Relaxed structures from a DFT study of WF6 adsorbed on bare Rh(111)

They can include metastable forms and reference structures, such as a clean host or a free molecule. Learned potentials proposed many of the starting structures, and made any amorphous part.

A slab (F6Rh64W), relaxed in r2SCAN+rVV10 with the first 32 atoms held:
71
Lattice="10.7142 0 0 -5.3571 9.2788 0 0 0 27" pbc="T T F"
Rh 0 1.546 5
Rh 2.679 1.546 5
Rh 5.357 1.546 5
Rh 8.036 1.546 5
Rh -1.339 3.866 5
Rh 1.339 3.866 5
Rh 4.018 3.866 5
Rh 6.696 3.866 5
Rh -2.679 6.186 5
Rh 0 6.186 5
Rh 2.679 6.186 5
Rh 5.357 6.186 5
Rh -4.018 8.506 5
Rh -1.339 8.506 5
Rh 1.339 8.506 5
Rh 4.018 8.506 5
Rh 1.339 0.773 7.187
Rh 4.018 0.773 7.187
Rh 6.696 0.773 7.187
Rh 9.375 0.773 7.187
Rh 0 3.093 7.187
Rh 2.679 3.093 7.187
Rh 5.357 3.093 7.187
Rh 8.036 3.093 7.187
Rh -1.339 5.413 7.187
Rh 1.339 5.413 7.187
Rh 4.018 5.413 7.187
Rh 6.696 5.413 7.187
Rh -2.679 7.732 7.187
Rh 0 7.732 7.187
Rh 2.679 7.732 7.187
Rh 5.357 7.732 7.187
Rh 2.674 0.003 9.332
Rh 5.356 0.001 9.34
Rh 10.705 0.001 9.341
Rh 1.334 2.322 9.331
Rh 4.015 2.321 9.331
Rh 6.695 2.32 9.34
Rh 9.367 2.32 9.341
Rh -0.005 4.642 9.332
Rh 2.674 4.643 9.332
Rh 5.352 4.642 9.332
Rh 8.031 4.642 9.335
Rh -1.344 6.962 9.335
Rh 1.335 6.966 9.341
Rh 4.012 6.966 9.342
Rh 6.691 6.962 9.336
Rh 8.03 0.003 9.354
Rh 0.005 1.557 11.482
Rh 2.671 1.552 11.487
Rh 5.336 1.558 11.483
Rh 8.028 1.569 11.509
Rh -1.344 3.877 11.486
Rh 1.332 3.87 11.488
Rh 4.009 3.87 11.487
Rh 6.685 3.878 11.486
Rh -2.686 6.19 11.49
Rh -0.012 6.184 11.486
Rh 2.672 6.176 11.482
Rh 5.354 6.182 11.487
Rh -4.016 8.51 11.487
Rh -1.356 8.509 11.486
Rh 1.316 8.501 11.509
Rh 4.027 8.5 11.51
F 8.017 1.501 13.984
F 1.366 8.538 13.982
F 3.957 8.538 13.982
W 8.018 0.006 15.122
F 9.341 0.77 16.15
F 2.662 7.756 16.148
F 6.697 0.767 16.153

A slab (F6Rh64W), relaxed in rev-vdW-DF2 with the first 32 atoms held:
71
Lattice="10.7806 0 0 -5.3903 9.3363 0 0 0 27.1674" pbc="T T F"
Rh 0 1.556 5.031
Rh 2.696 1.556 5.031
Rh 5.39 1.556 5.031
Rh 8.086 1.556 5.031
Rh -1.347 3.89 5.031
Rh 1.347 3.89 5.031
Rh 4.043 3.89 5.031
Rh 6.737 3.89 5.031
Rh -2.696 6.224 5.031
Rh 0 6.224 5.031
Rh 2.696 6.224 5.031
Rh 5.39 6.224 5.031
Rh -4.043 8.559 5.031
Rh -1.347 8.559 5.031
Rh 1.347 8.559 5.031
Rh 4.043 8.559 5.031
Rh 1.347 0.778 7.232
Rh 4.043 0.778 7.232
Rh 6.737 0.778 7.232
Rh 9.433 0.778 7.232
Rh 0 3.112 7.232
Rh 2.696 3.112 7.232
Rh 5.39 3.112 7.232
Rh 8.086 3.112 7.232
Rh -1.347 5.447 7.232
Rh 1.347 5.447 7.232
Rh 4.043 5.447 7.232
Rh 6.738 5.447 7.232
Rh -2.696 7.78 7.232
Rh 0 7.78 7.232
Rh 2.696 7.78 7.232
Rh 5.39 7.78 7.232
Rh 2.692 0 9.397
Rh 5.388 0.001 9.391
Rh 8.077 0.003 9.391
Rh 1.341 2.333 9.386
Rh 4.057 2.323 9.42
Rh 6.732 2.325 9.422
Rh 9.414 2.326 9.413
Rh -0.003 4.676 9.392
Rh 2.691 4.675 9.393
Rh 5.384 4.67 9.392
Rh 8.078 4.669 9.39
Rh -1.348 7.007 9.393
Rh 1.344 7.011 9.387
Rh 4.032 7.015 9.409
Rh 6.73 7.006 9.394
Rh 5.364 9.328 9.424
Rh 0.018 1.572 11.55
Rh 2.674 1.564 11.558
Rh 5.356 1.564 11.614
Rh 8.098 1.596 11.568
Rh -1.341 3.911 11.552
Rh 1.341 3.896 11.555
Rh 4.027 3.905 11.559
Rh 6.725 3.923 11.551
Rh -2.702 6.226 11.558
Rh -0.01 6.23 11.559
Rh 2.68 6.211 11.555
Rh 5.39 6.219 11.556
Rh -1.368 8.547 11.556
Rh 4.048 8.548 11.622
Rh -4.039 8.559 11.561
Rh 1.344 8.566 11.685
F 7.926 1.332 13.629
F 3.519 8.531 13.74
F 5.589 1.115 13.75
W 1.507 8.892 14.035
F 1.831 7.112 14.541
F -0.204 8.268 14.5
F 7.317 0.253 15.733

A slab (F6Rh64W), relaxed in vdW-DF2 with the first 32 atoms held:
71
Lattice="11.1738 0 0 -5.5869 9.6768 0 0 0 28.1583" pbc="T T F"
Rh 0 1.612 5.215
Rh 2.794 1.612 5.215
Rh 5.587 1.612 5.215
Rh 8.381 1.612 5.215
Rh -1.396 4.032 5.215
Rh 1.396 4.032 5.215
Rh 4.19 4.032 5.215
Rh 6.983 4.032 5.215
Rh -2.794 6.451 5.215
Rh 0 6.451 5.215
Rh 2.794 6.451 5.215
Rh 5.587 6.451 5.215
Rh -4.19 8.871 5.215
Rh -1.396 8.871 5.215
Rh 1.396 8.871 5.215
Rh 4.19 8.871 5.215
Rh 1.396 0.806 7.495
Rh 4.19 0.806 7.495
Rh 6.983 0.806 7.495
Rh 9.777 0.806 7.495
Rh 0 3.226 7.495
Rh 2.794 3.226 7.495
Rh 5.587 3.226 7.495
Rh 8.381 3.226 7.495
Rh -1.396 5.645 7.495
Rh 1.396 5.645 7.495
Rh 4.19 5.645 7.495
Rh 6.983 5.645 7.495
Rh -2.794 8.064 7.495
Rh 0 8.064 7.495
Rh 2.794 8.064 7.495
Rh 5.587 8.064 7.495
Rh 2.793 0 9.735
Rh 8.369 0 9.729
Rh 1.391 2.417 9.723
Rh -0.001 4.846 9.728
Rh 2.791 4.846 9.73
Rh 5.582 4.839 9.73
Rh 8.374 4.838 9.728
Rh -1.395 7.263 9.73
Rh 1.394 7.271 9.727
Rh 4.178 7.272 9.749
Rh 6.977 7.262 9.732
Rh 0.003 9.674 9.729
Rh 4.212 2.403 9.767
Rh 6.98 2.406 9.762
Rh 9.756 2.407 9.755
Rh 5.558 9.665 9.769
Rh 0.024 1.632 11.969
Rh 2.771 1.62 11.976
Rh 5.541 1.624 12.04
Rh 8.399 1.667 11.981
Rh 1.391 4.04 11.973
Rh 4.172 4.049 11.978
Rh -1.384 4.057 11.971
Rh 6.97 4.071 11.969
Rh 2.778 6.434 11.971
Rh 5.588 6.444 11.974
Rh -2.799 6.453 11.977
Rh -0.009 6.459 11.975
Rh -4.183 8.871 11.981
Rh -1.418 8.852 11.972
Rh 4.204 8.855 12.047
Rh 1.393 8.878 12.17
F 8.211 1.361 14.099
F 5.835 1.136 14.239
F 3.62 8.861 14.235
W 1.585 9.239 14.557
F -0.157 8.604 15.037
F 1.906 7.42 15.059
F 7.596 0.279 16.284
